Relaxed structures: Fm-3m SrO(100) on R-3m CdCN2(01-12)

3 cells of SrO(100) on 2 of CdCN2(01-12), with [011] along [2-1-10]; the film is strained by −3.0% and −3.5% in the plane and +1.9% along its normal. The learned potential PET-MAD placed the film on the substrate, for up to three pairs of terminations. DFT then relaxed up to 6 Å on each side of the interface, with the rest of the substrate held and the rest of the film rigid, and the same atoms of each slab alone.

The strained slab of Fm-3m SrO(100) alone (21 O and 21 Sr atoms), relaxed in r2SCAN+rVV10:
42
Lattice="3.5329 0 0 0 10.5452 0 0 0 28.8" pbc="T T F"
Sr 1.769 0.163 6.568
O 0.002 1.92 6.636
Sr 1.769 3.678 6.567
O 0.003 5.435 6.636
Sr 1.769 7.193 6.567
O 0.002 8.95 6.636
O 1.769 0.163 9.136
O 1.769 3.678 9.136
O 1.769 7.193 9.136
Sr 0.002 1.921 9.165
Sr 0.002 5.436 9.164
Sr 0.002 8.951 9.165
Sr 1.769 0.164 11.776
O 0.003 1.921 11.776
Sr 1.769 3.679 11.776
O 0.003 5.436 11.776
Sr 1.769 7.194 11.776
O 0.003 8.951 11.776
O 1.769 0.164 14.4
Sr 0.003 1.921 14.4
O 1.769 3.679 14.4
Sr 0.003 5.436 14.4
O 1.769 7.194 14.4
Sr 0.003 8.951 14.4
Sr 1.769 0.164 17.024
O 0.003 1.921 17.024
Sr 1.769 3.679 17.024
O 0.003 5.436 17.024
Sr 1.769 7.194 17.024
O 0.003 8.951 17.024
O 1.769 0.165 19.64
Sr 0.003 1.922 19.648
O 1.769 3.68 19.64
Sr 0.003 5.437 19.648
O 1.769 7.195 19.64
Sr 0.003 8.952 19.648
O 0.003 1.918 22.165
O 0.003 5.433 22.165
O 0.003 8.948 22.165
Sr 1.77 0.163 22.257
Sr 1.77 3.678 22.257
Sr 1.77 7.193 22.257
